Relaxed structures: Pd3Ta on amorphous HfO2

The learned potential PET-MAD made the oxide and the electrode by melting and quenching. DFT then relaxed the atoms toward forces of 0.1 eV/Å.

A periodic stack of oxide and electrode (Hf42O84Pd59Ta19), relaxed in r2SCAN:
204
Lattice="10.5 0 0 0 10.5 0 0 0 26.912" pbc="T T T"
O 8.58 3.342 0.204
Hf 3.624 5.994 0.18
Hf 5.106 0.393 0.407
O 0.951 2.42 0.862
O 6.697 9.44 0.953
Hf 6.615 7.293 1.056
O 10.339 7.989 1.2
O 8.727 1.014 1.62
O 3.093 4.509 1.644
O 0.338 4.942 1.581
O 5.245 5.945 1.602
O 2.854 7.091 1.765
O 4.308 9.713 1.884
O 1.539 10.034 1.914
Hf 10.064 9.894 1.972
O 5.692 1.38 2.18
O 8.222 6.699 2.312
Hf 1.618 3.458 2.506
Hf 10.187 6.496 2.609
Hf 2.816 8.863 2.883
O 6.22 7.918 3.031
Hf 6.456 9.902 3.006
Hf 3.95 5.652 3.149
O 8.585 9.143 3.299
Hf 8.763 2.154 3.361
O 2.606 1.924 3.475
O 10.219 0.535 3.702
Hf 4.608 1.974 3.736
O 10.456 3.306 3.654
O 0.889 7.788 3.693
O 4.986 4.006 3.802
O 2.266 4.801 4.115
O 7.489 0.86 4.209
O 7.681 3.638 4.183
O 3.859 7.39 4.244
O 4.903 0.035 4.332
Hf 7.759 7.348 4.346
O 9.332 5.894 4.422
O 2.163 9.796 4.723
Hf 1.177 1.159 5.067
O 6.981 9.141 5.229
O 6.259 6.3 5.318
Hf 8.883 10.218 5.311
O 9.59 2.015 5.515
Hf 9.366 4.112 5.535
Hf 6.135 4.144 5.587
Hf 0.972 8.341 5.634
O 5.45 2.178 5.65
O 9.393 8.224 5.674
O 2.174 2.558 6.085
Hf 2.25 4.553 6.146
Hf 5.828 0.103 6.156
O 2.276 6.837 6.228
Hf 4.408 7.106 6.163
O 4.294 4.995 6.338
O 0.258 10.272 6.264
O 7.791 4.216 6.737
O 0.349 4.774 6.653
O 4.703 9.026 6.693
O 7.787 0.377 6.967
Pd 2.745 9.58 7.743
Pd 2.838 1.787 8.381
Pd 1.093 6.639 8.354
Pd 9.123 8.322 8.431
Pd 8.095 3.013 8.686
Pd 0.313 0.586 8.761
Ta 7.954 0.511 8.877
Pd 5.367 0.964 8.887
Pd 3.058 4.447 8.928
Pd 6.175 6.142 8.938
Pd 6.02 8.835 8.852
Pd 5.567 3.542 9.247
Pd 0.308 4.051 9.193
Pd 3.582 7.348 9.281
Ta 1.265 8.858 9.607
Pd 3.609 9.998 10.257
Ta 1.736 2.427 10.471
Ta 7.587 7.542 10.49
Pd 8.179 4.957 10.679
Pd 10.146 6.957 10.713
Pd 9.513 1.972 10.757
Ta 1.983 5.795 10.787
Pd 9.219 9.633 10.765
Pd 4.55 5.397 11.017
Pd 6.574 0.005 11.082
Ta 6.863 2.635 11.211
Pd 5.189 8.072 11.418
Pd 1.221 0.103 11.488
Pd 4.174 1.783 11.494
Pd 0.06 4.373 11.942
Pd 2.401 8.16 11.941
Pd 2.65 3.928 12.508
Pd 6.725 6.135 12.653
Pd 7.558 8.701 12.939
Pd 8.704 0.692 13.058
Pd 5.219 3.76 13.087
Pd 10.333 8.526 13.095
Pd 0.588 2.016 13.182
Pd 8.066 3.655 13.24
Ta 9.216 6.177 13.236
Ta 4.19 6.498 13.332
Pd 4.399 9.717 13.387
Pd 6.08 1.262 13.514
Pd 1.492 6.301 13.677
Ta 3.3 1.692 14.106
Pd 1.86 9.938 14.179
Ta 0.779 4.021 14.701
Pd 5.829 7.953 15.011
Pd 3.36 4.612 15.104
Ta 9.958 10.201 15.118
Pd 6.107 5.303 15.171
Pd 8.661 7.829 15.293
Ta 7.328 10.302 15.327
Pd 8.6 2.244 15.455
Pd 3.035 7.656 15.48
Ta 5.81 2.775 15.578
Pd 8.831 5.101 15.594
Pd 0.941 1.642 15.953
Ta 4.739 10.273 15.961
Ta 0.519 6.553 16.181
Ta 3.365 2.344 16.795
Ta 2.168 9.842 16.817
Ta 7.122 6.557 17.126
Ta 10.116 3.494 17.276
Pd 10.256 8.735 17.379
Pd 6.579 1.19 17.497
Pd 7.393 3.873 17.524
Pd 4.689 4.59 17.572
Pd 1.942 4.68 17.579
Pd 4.86 8.071 17.599
Pd 7.467 9.044 17.592
Pd 9.421 0.867 17.707
Pd 2.124 7.442 18.095
Pd 9.539 5.848 18.285
Pd 4.021 0.391 18.426
Pd 1.41 2.131 18.657
Pd 1.366 9.919 19.226
Pd 6.369 5.849 19.287
O 5.3 1.774 19.891
Hf 4.091 3.327 20.076
O 8.19 0.339 20.158
O 10.428 5.471 20.521
O 5.589 9.334 20.617
O 2.79 4.859 20.758
O 7.575 7.016 20.752
Hf 1.033 3.844 20.878
O 4.952 6.762 20.885
Hf 6.397 0.551 21.01
Hf 9.916 0.36 21.069
O 2.755 2.322 21.254
O 10.161 2.358 21.325
O 1.447 10.293 21.516
O 5.198 4.199 21.62
Hf 9.12 6.329 21.723
O 9.768 8.746 21.834
Hf 6.18 7.978 21.909
Hf 3.847 5.849 22.195
O 7.184 1.931 22.391
O 8.503 4.468 22.373
Hf 2.929 0.807 22.63
O 4.868 0.784 22.63
Hf 1.194 8.526 22.605
O 2.111 6.743 22.682
O 6.998 9.81 22.839
Hf 6.664 3.761 22.873
O 0.87 3.903 22.935
O 9.564 0.636 23.061
O 7.837 7.355 23.327
Hf 9.657 2.733 23.41
O 10.264 6.621 23.426
O 4.818 7.412 23.432
O 2.917 9.364 23.357
O 3.327 4.686 23.846
Hf 8.809 9.223 23.805
Hf 6.377 0.906 24.206
O 5.404 2.81 24.344
Hf 1.31 5.468 24.251
O 0.393 9.102 24.292
O 2.425 1.609 24.414
O 6.913 5.021 24.436
O 7.912 2.583 24.634
O 9.774 4.424 24.773
Hf 8.625 6.234 24.94
Hf 3.912 8.484 24.962
O 7.963 10.49 25.145
Hf 3.604 3.209 25.215
O 5.071 10.154 25.328
O 10.418 2.049 25.443
O 2.452 7.001 25.535
O 8.995 8.114 25.569
O 1.952 4.263 25.927
O 0.102 6.182 26.041
Hf 6.788 3.885 26.086
O 2.296 9.523 26.117
Hf 0.535 8.222 26.197
Hf 1.592 0.918 26.33
O 4.8 4.361 26.408
Hf 8.691 1.315 26.478
O 6.518 1.693 26.489
O 4.933 7.468 26.479
Hf 10.492 4.013 26.685
O 7.518 5.856 26.678
O 3.503 1.623 26.781
O 10.288 10.322 26.813

A periodic stack of oxide and electrode (Hf42O84Pd59Ta19), relaxed in r2SCAN:
204
Lattice="10.5 0 0 0 10.5 0 0 0 26.7365" pbc="T T T"
Hf 8.004 6.509 0.01
O 4.676 0.418 0.224
O 6.793 8.427 0.2
O 0.703 10.466 0.212
Hf 7.711 10.264 0.551
O 7.287 1.692 0.683
O 1.333 5.081 0.74
O 9.623 7.784 0.875
Hf 2.905 6.643 1.081
O 4.941 2.678 1.334
O 3.946 8.446 1.312
O 2.625 0.617 1.729
O 4.708 5.975 1.734
O 9.961 2.814 1.819
O 7.353 6.679 1.896
O 8.996 0.141 2.053
Hf 5.738 7.938 2.071
Hf 4.551 0.833 2.204
O 7.024 4.168 2.217
Hf 0.536 0.824 2.343
O 6.417 9.885 2.262
Hf 8.115 2.581 2.578
Hf 0.777 4.346 2.629
O 1.714 6.719 2.624
Hf 4.897 4.165 2.696
O 9.689 5.733 2.778
Hf 10.478 7.627 2.882
O 2.92 4.32 2.987
O 1.397 2.406 3.209
O 1.052 9.517 3.266
Hf 7.665 5.678 3.673
O 4.289 2.249 3.826
O 6.87 1.435 3.857
O 8.838 8.325 3.921
O 4.126 10.17 3.853
O 5.989 7.437 3.986
Hf 8.104 10.217 4.088
O 9.764 0.975 4.213
O 8.63 3.812 4.15
O 5.858 4.768 4.439
Hf 2.56 3.005 4.746
O 1.001 4.478 4.726
O 0.537 7.2 4.885
Hf 2.367 9.527 4.934
Hf 5.202 0.887 5.252
O 3.216 7.647 5.277
O 6.466 9.779 5.313
O 1.934 1.096 5.421
O 8.546 6.212 5.472
Hf 5.171 8.211 5.658
O 3.375 4.663 5.776
Hf 1.906 6.051 5.913
Hf 9.205 4.234 6.027
O 8.884 9.907 6.014
Hf 9.552 7.977 6.052
Hf 10.495 0.718 6.197
O 0.857 9.306 6.232
O 4.055 9.951 6.251
O 4.759 2.472 6.386
Hf 5.415 4.403 6.466
O 10.089 2.573 6.612
O 7.339 3.9 6.616
O 5.779 6.631 6.755
O 0.26 5.299 6.974
Pd 0.796 7.801 8.309
Pd 4.571 9.577 8.321
Pd 3.356 6.862 8.612
Pd 4.724 1.996 8.729
Pd 7.972 4.384 8.709
Ta 6.024 7.013 8.679
Pd 7.458 9.585 8.681
Pd 2.099 1.371 8.843
Pd 8.679 7.193 8.789
Ta 0.118 5.278 8.894
Pd 7.505 1.745 8.984
Pd 10.141 2.61 8.964
Pd 10.19 10.302 8.958
Pd 2.418 4.351 9.127
Pd 5.071 4.721 9.197
Pd 2.287 9.305 9.895
Ta 5.751 0.377 10.294
Pd 4.855 8.416 10.618
Pd 7.185 5.768 10.77
Ta 1.833 6.81 10.754
Ta 0.935 1.033 11.02
Pd 6.03 2.973 11.001
Ta 7.719 8.443 11.014
Pd 3.281 2.779 11.139
Ta 8.64 3.362 11.118
Pd 8.761 0.656 11.162
Pd 0.713 3.763 11.19
Pd 9.756 6.458 11.216
Pd 0.065 8.987 11.41
Pd 4 5.579 11.58
Pd 3.317 0.062 11.949
Pd 5.965 7.072 12.648
Pd 5.932 9.854 12.739
Ta 3.332 8.067 12.904
Ta 4.778 2.027 13.075
Pd 7.011 4.433 13.123
Pd 10.073 1.986 13.159
Ta 2.155 4.715 13.193
Pd 7.404 1.626 13.276
Pd 9.943 4.672 13.323
Pd 8.652 9.421 13.344
Ta 8.354 6.793 13.528
Pd 0.768 7.145 13.455
Pd 2.225 2.154 13.647
Pd 1.022 10.084 13.742
Pd 4.367 5.513 14.388
Pd 3.875 0.094 14.605
Pd 5.147 8.181 14.906
Pd 5.715 3.095 15.128
Ta 8.469 3.225 15.098
Ta 6.47 0.264 15.406
Pd 9.325 0.634 15.384
Pd 2.461 8.481 15.423
Ta 0.626 3.428 15.645
Pd 6.898 5.685 15.573
Pd 1.887 5.844 15.607
Pd 7.735 8.311 15.624
Pd 9.641 5.904 15.659
Ta 10.367 8.544 15.716
Ta 1.674 0.811 16.058
Ta 3.345 3.689 16.194
Ta 4.165 6.79 16.846
Pd 4.479 1.473 16.913
Pd 5.253 9.365 17.278
Pd 7.068 2.314 17.359
Pd 9.705 2.35 17.558
Pd 7.853 10.224 17.584
Pd 5.417 4.503 17.711
Ta 8.203 4.75 17.751
Pd 9.193 7.458 17.811
Pd 1.404 7.591 17.79
Pd 0.102 10.095 17.751
Pd 0.246 4.874 17.92
Pd 6.471 7.036 17.966
Pd 2.798 10.073 18.015
Pd 2.056 2.425 18.053
Pd 2.848 5.15 18.369
Pd 3.766 7.769 19.068
O 8.152 5.116 19.566
O 6.976 9.821 19.768
Hf 7.38 1.253 20.199
O 2.122 2.291 20.232
O 9.352 1.193 20.329
O 5.281 1.852 20.473
Hf 3.506 0.788 20.572
O 4.91 7.396 20.832
O 2.279 5.399 21.026
O 5.42 4.734 21.105
Hf 0.466 1.901 21.193
O 1.546 10.429 21.243
O 10.387 3.806 21.33
Hf 6.133 8.948 21.322
Hf 7.411 5.053 21.384
O 4.415 9.84 21.528
O 7.425 3.012 21.557
O 7.413 7.124 21.58
Hf 3.962 6.035 21.838
O 10.316 7.283 21.911
O 7.01 0.384 22.033
Hf 0.655 5.368 22.117
Hf 5.41 2.924 22.23
Hf 0.876 9.012 22.388
O 3.673 1.819 22.539
O 2.297 7.526 22.656
O 9.401 9.486 22.974
O 8.873 5.333 23.064
Hf 8.654 7.505 23.07
O 0.922 1.699 23.203
O 3.961 4.279 23.192
O 6.451 4.671 23.398
O 6.858 8.754 23.429
Hf 7.78 0.352 23.829
O 1.419 4.5 23.784
O 4.551 6.841 23.773
O 6.436 2.133 24.03
Hf 2.636 2.703 23.999
O 8.99 1.97 24.3
Hf 7.955 3.769 24.385
O 1.175 9.359 24.38
Hf 2.668 7.499 24.626
Hf 4.981 5.004 24.901
O 0.66 6.782 24.913
Hf 0.316 1.071 25.083
O 8.696 7.603 25.14
Hf 5.816 8.407 25.085
O 2.463 1.006 25.237
O 3.933 8.977 25.209
O 4.098 3.16 25.428
O 6.538 10.475 25.398
O 6.285 6.471 25.648
O 0.791 2.87 25.683
Hf 0.581 4.847 25.683
O 9.124 10.223 25.652
O 3.298 5.936 25.837
O 6.577 3.927 25.877
O 9.065 4.901 25.878
Hf 10.429 8.534 25.926
Hf 5.659 2.033 26.116
O 1.89 8.137 26.639
Hf 2.802 10.109 26.667

A periodic stack of oxide and electrode (Hf42O84Pd59Ta19), relaxed in r2SCAN:
204
Lattice="10.5 0 0 0 10.5 0 0 0 26.6997" pbc="T T T"
O 8.963 0.173 0.013
O 6.254 0.803 0.149
Hf 3.249 7.221 0.054
O 1.142 0.891 0.159
Hf 2.857 10.334 0.208
Hf 1.29 4.522 0.383
O 7.324 4.935 0.765
Hf 6.497 9.389 0.783
O 8.175 2.328 1.231
O 5.176 3.033 1.219
O 10.385 3.36 1.219
O 9.696 5.935 1.317
O 1.802 6.323 1.41
O 2.518 8.721 1.391
O 4.719 6.22 1.485
O 7.341 7.666 1.473
Hf 10.036 1.216 1.564
O 3.6 0.591 1.881
O 2.444 3.812 1.919
Hf 0.285 7.786 1.927
Hf 8.662 4.241 2.127
Hf 6.348 1.717 2.174
O 10.077 9.682 2.224
O 5.22 8.959 2.329
O 7.378 10.423 2.392
O 1.19 1.574 2.768
Hf 3.114 5.527 2.931
Hf 3.167 2.242 3.13
Hf 6.034 7.206 3.057
O 7.249 5.523 3.27
Hf 3.437 9.335 3.325
O 7.256 3.028 3.502
O 1.682 8.293 3.549
O 9.383 1.287 3.649
O 4.326 4.069 3.645
O 9.772 7.499 3.685
O 5.057 1.397 3.774
Hf 8.691 9.678 3.839
O 9.573 4.585 3.925
O 4.079 7.126 3.865
O 7.459 8.15 4.215
O 1.715 5.704 4.328
O 2.668 0.377 4.379
Hf 0.76 1.11 4.672
Hf 8.386 6.255 4.849
O 2.103 2.898 4.895
Hf 5.902 4.345 4.929
O 4.688 9.244 5.127
O 7.486 0.402 5.168
Hf 8.203 2.357 5.225
O 6.152 6.41 5.236
O 10.432 9.741 5.158
Hf 0.799 7.795 5.266
Hf 0.582 4.392 5.361
Hf 5.291 0.684 5.702
O 10.166 2.484 5.786
O 7.848 4.469 5.792
O 6.19 2.583 5.895
O 10.154 6.233 5.973
Hf 4.484 7.398 6.016
O 4.349 4.883 6.204
O 2.516 7.684 6.25
O 3.842 1.533 6.7
Hf 3.216 3.422 6.945
O 1.472 4.295 7.121
Pd 7.413 10.144 7.201
Pd 7.892 4.741 8.092
Pd 10.279 8.713 8.113
Pd 7.679 7.548 8.196
Pd 5.107 8.66 8.192
Pd 2.43 8.442 8.314
Pd 5.335 5.862 8.419
Pd 8.248 2.063 8.501
Pd 10.301 6.039 8.71
Pd 0.972 2.633 9.244
Pd 5.966 0.659 9.373
Pd 3.261 1.216 9.355
Pd 3.755 3.938 9.512
Ta 6.254 3.241 9.557
Pd 8.506 9.983 9.557
Ta 0.896 10.396 9.867
Ta 3.584 6.749 10.012
Ta 9.323 4.153 10.137
Ta 8.968 7.485 10.404
Pd 6.363 8.566 10.488
Pd 1.412 5.018 10.61
Pd 1.102 7.851 10.646
Pd 3.544 9.398 10.616
Pd 6.838 5.788 10.665
Pd 9.554 1.603 10.871
Ta 2.456 2.645 11.477
Pd 4.954 1.964 11.606
Ta 7.274 0.284 11.702
Pd 7.406 3.292 11.815
Pd 3.806 4.952 12.038
Pd 9.688 9.521 11.951
Pd 4.607 7.476 12.272
Pd 1.171 0.723 12.454
Pd 8.938 5.62 12.462
Pd 0.026 3.447 12.562
Pd 7.5 7.961 12.772
Ta 2.215 8.824 12.847
Pd 1.372 6.191 13.013
Pd 5.192 9.929 13.011
Ta 6.227 5.601 13.267
Pd 9.39 1.273 13.674
Ta 10.021 7.808 13.846
Pd 6.687 1.456 13.938
Pd 5.023 3.437 13.935
Pd 3.32 1.144 13.967
Pd 2.263 3.775 14.015
Pd 7.988 3.765 14.41
Ta 3.573 6.174 14.543
Pd 7.897 9.734 14.808
Ta 10.359 4.852 14.914
Pd 5.741 7.864 14.958
Pd 8.132 6.465 15.1
Pd 3.331 8.953 15.106
Ta 0.754 10.107 15.052
Pd 0.705 2.355 15.737
Ta 5.449 0.117 15.825
Ta 1.38 7.292 15.869
Pd 5.697 5.253 15.955
Ta 8.597 1.569 16.07
Ta 3.6 2.832 16.077
Pd 6.195 2.669 16.414
Pd 2.732 0.52 16.62
Pd 1.798 4.758 16.707
Pd 9.551 8.674 16.654
Pd 8.207 4.316 16.97
Pd 3.711 6.7 17.126
Ta 7.08 7.759 17.081
Pd 10.017 6.172 17.338
Pd 10.306 0.65 17.695
Pd 4.845 9.002 17.745
Pd 7.38 10.192 17.662
Pd 1.569 8.92 17.766
Pd 4.371 4.066 18.117
Pd 4.849 1.263 18.245
Pd 2.01 2.523 18.325
Ta 10.216 3.572 18.262
Pd 7.932 2.146 18.533
Pd 6.46 5.872 18.481
O 1.059 9.91 19.827
O 9.91 4.173 20.012
O 4.349 4.575 20.312
O 1.917 6.381 20.329
O 4.544 0.949 20.474
O 1.753 2.765 20.522
O 7.288 6.222 20.525
O 7.234 2.45 20.725
O 4.888 8.058 20.733
O 9.844 7.908 20.899
Hf 1.288 8.163 20.882
Hf 5.196 2.771 21.02
Hf 1.306 0.928 21.133
Hf 8.197 4.348 21.063
Hf 2.361 4.648 21.169
Hf 5.246 6.181 21.343
Hf 5.015 9.806 21.561
O 2.654 9.702 21.714
O 7.137 9.705 21.735
O 9.913 0.95 21.767
Hf 8.144 7.791 21.811
O 6.261 4.468 22.162
Hf 8.041 1.196 22.305
O 3.599 3.189 22.335
O 8.874 5.696 22.466
O 3.659 5.776 22.499
O 5.645 1.488 22.773
O 8.349 3.191 22.872
O 1.253 4.938 22.902
O 6.423 7.039 22.943
O 1.296 7.864 22.983
O 2.028 1.245 23.135
O 4.549 9.3 23.499
O 9.129 8.042 23.585
Hf 0 6.339 23.743
Hf 2.316 9.518 23.767
Hf 4.074 2.052 23.855
Hf 7.419 4.8 23.958
O 8.034 0.471 24.214
Hf 2.915 5.081 24.336
O 0.447 10.188 24.434
Hf 5.593 7.894 24.625
O 4.481 3.741 24.797
O 3.928 6.833 24.814
Hf 0.903 1.673 24.966
O 9.015 5.59 25.013
O 3.258 0.69 25.141
Hf 9.251 9.381 25.178
O 9.68 2.415 25.297
O 6.88 3.425 25.331
O 1.26 5.992 25.344
O 1.844 3.398 25.355
O 6.401 6.044 25.408
O 2.334 8.727 25.622
O 7.327 8.513 25.67
Hf 7.865 1.748 25.843
O 4.802 8.714 26.448
O 3.349 5.124 26.466
O 9.866 8.034 26.582
Hf 5.385 4.52 26.673
Hf 8.227 6.601 26.665

A periodic stack of oxide and electrode (Hf42O84Pd59Ta19), relaxed in r2SCAN:
204
Lattice="10.5 0 0 0 10.5 0 0 0 26.4698" pbc="T T T"
O 10.089 0.097 0.079
O 5.278 0.53 0.229
Hf 3.444 7.179 0.218
Hf 3.558 1.966 0.256
Hf 7.574 7.225 0.458
O 1.631 1.368 0.665
O 9.308 5.927 0.825
O 4.389 5.528 0.931
O 7.747 10.404 0.893
O 9.433 2.838 1.048
O 3.266 9.118 0.97
O 1.617 6.499 1.174
O 5.557 7.739 1.3
Hf 6.978 1.755 1.357
O 5.167 2.91 1.448
O 6.933 5.329 1.432
Hf 5.124 9.687 1.731
O 0.98 9.528 1.946
Hf 9.434 9.517 1.965
O 2.668 3.75 2.117
Hf 8.827 4.463 2.088
O 3.569 1.049 2.244
O 7.934 8.062 2.325
O 7.575 2.979 2.837
Hf 5.5 5.896 2.799
O 6.126 0.586 2.891
Hf 1.932 5.467 2.889
O 0.092 4.412 3.141
O 9.162 0.438 3.24
O 3.622 6.546 3.245
Hf 3.94 2.808 3.328
Hf 2.253 10.324 3.259
O 4.25 9.446 3.557
O 7.92 5.427 3.842
O 9.866 8.293 3.809
O 5.384 4.165 3.962
O 1.35 1.374 4.054
O 5.884 7.232 4.258
Hf 7.938 7.563 4.321
Hf 0.528 3.081 4.582
O 2.476 4.021 4.632
O 1.429 6.418 4.714
Hf 7.245 3.563 4.811
O 2.125 8.989 4.835
Hf 5.52 0.108 4.901
O 4.078 1.531 4.903
O 9.159 2.556 5.008
Hf 3.94 7.847 5.001
O 7.39 9.483 4.957
Hf 8.748 0.497 5.13
O 6.858 1.608 5.46
Hf 0.38 8.15 5.508
O 9.056 7.083 5.977
O 0.219 4.393 6.142
O 4.814 9.208 6.11
O 10.117 9.938 6.08
Hf 2.196 5.264 6.301
O 3.727 6.454 6.381
O 7.643 4.521 6.513
Pd 3.213 2.35 6.877
Hf 9.272 5.404 7.052
O 0.898 6.791 7.236
Pd 5.918 1.92 7.533
Pd 0.703 1.259 8.06
Pd 1.649 3.702 8.585
Pd 8.585 1.993 8.677
Pd 3.64 8.15 8.775
Pd 6.64 4.32 8.942
Pd 6.173 9.798 8.877
Pd 9.145 9.854 8.908
Ta 4.26 3.27 9.013
Pd 3.424 0.642 9.14
Ta 0.923 6.752 9.17
Pd 1.278 9.436 9.209
Pd 6.133 6.912 9.26
Pd 8.859 7.247 9.432
Pd 9.707 4.598 9.581
Pd 3.439 5.592 9.676
Pd 5.913 1.663 10.124
Ta 0.16 1.916 10.482
Ta 4.462 9.443 10.764
Ta 8.155 0.556 10.945
Pd 8.051 3.175 11.053
Ta 1.529 4.303 11.107
Pd 7.189 8.656 11.18
Ta 10.228 9.034 11.239
Ta 7.456 5.894 11.312
Pd 2.228 7.628 11.252
Pd 3.409 2.342 11.359
Pd 5.577 4.082 11.505
Pd 10.198 6.338 11.673
Pd 4.979 7.034 11.711
Pd 2.103 10.475 11.737
Pd 5.64 0.475 12.39
Pd 3.418 5.014 12.689
Ta 9.842 3.575 12.779
Pd 10.253 0.773 12.996
Pd 8.766 8.25 13.424
Pd 3.639 8.898 13.436
Pd 1.718 2.747 13.464
Pd 0.977 8.493 13.538
Pd 7.214 3.012 13.633
Ta 6.173 8.374 13.599
Pd 8.623 5.588 13.847
Pd 5.922 5.641 13.91
Pd 1.088 5.653 13.858
Pd 7.749 0.328 13.986
Ta 4.484 2.991 14.011
Ta 2.076 0.312 14.515
Pd 4.758 0.481 14.832
Ta 3.43 6.524 14.766
Ta 9.416 1.846 15.335
Pd 10 9.811 15.409
Pd 10.211 4.138 15.604
Ta 10.214 7.172 15.592
Pd 7.449 7.177 15.802
Ta 7.384 4.504 15.898
Pd 4.79 8.498 15.94
Pd 2.419 3.168 15.968
Pd 6.666 1.973 16.103
Pd 4.714 4.542 16.143
Pd 1.992 8.51 16.202
Ta 7.206 9.738 16.312
Pd 1.71 5.727 16.619
Pd 1.266 0.836 16.89
Ta 3.979 1.47 17.035
Pd 8.931 0.659 17.604
Pd 9.408 5.772 17.613
Pd 9.136 8.44 17.637
Pd 4.029 6.633 17.715
Pd 8.456 3.268 17.794
Pd 6.593 5.634 18.049
Pd 3.628 9.726 18.118
Pd 6.242 8.333 18.218
Pd 6.148 0.497 18.339
Pd 0.791 3.261 18.276
Pd 5.504 3.133 18.379
Ta 3.077 4.313 18.538
Pd 2.633 1.515 19.257
O 0.276 8.533 19.252
O 9.83 1.64 19.52
Hf 0.345 10.415 19.844
O 2.138 5.572 19.948
Hf 0.397 6.785 20.231
O 7.768 3.554 20.283
O 3.996 8.172 20.344
Hf 7.964 1.621 20.354
O 6.081 5.79 20.544
O 6.633 8.908 20.476
O 3.757 4.033 20.576
O 6.036 0.952 20.677
Hf 4.192 6.271 20.735
O 8.906 7.079 20.788
O 3.484 0.669 21.022
O 9.113 10.195 20.99
O 10.286 4.972 21.221
Hf 1.599 3.76 21.28
Hf 7.89 5.311 21.301
Hf 4.915 9.653 21.325
Hf 4.705 2.347 21.451
O 1.047 0.307 21.697
O 1.265 7.553 21.743
Hf 7.959 8.564 21.855
O 8.186 1.681 22.342
O 0.326 2.806 22.591
O 2.982 2.7 22.665
O 4.067 6.599 22.682
O 7.341 6.763 22.724
O 5.867 3.211 22.751
O 1.88 5.025 22.844
Hf 9.951 0.798 22.873
O 5.967 8.923 22.982
O 3.101 9.15 22.997
Hf 2.599 0.558 23.098
O 4.726 0.701 23.063
O 8.309 4.314 23.139
Hf 10.241 4.678 23.437
Hf 2.201 7.336 23.476
O 8.984 9.546 23.487
Hf 7.311 2.563 23.983
O 0.074 6.607 23.981
Hf 5.854 6.983 24.061
Hf 3.203 4.169 24.284
O 0.942 0.459 24.352
O 6.892 0.647 24.626
O 4.884 5.28 24.627
O 9.226 1.717 24.675
Hf 5.189 10.056 24.693
O 4.376 8.048 25.096
O 3.273 0.36 25.246
O 2.45 5.927 25.191
O 4.598 2.996 25.328
O 10.432 4.391 25.395
O 1.593 8.171 25.441
O 6.874 8.6 25.421
Hf 8.457 10.005 25.396
O 2.112 3.065 25.5
O 6.999 5.977 25.458
Hf 0.296 6.475 25.999
Hf 0.151 2.336 26.066
O 7.159 2.994 26.059
Hf 5.758 4.466 26.294
Hf 1.568 10.001 26.308
O 9.326 8.203 26.358
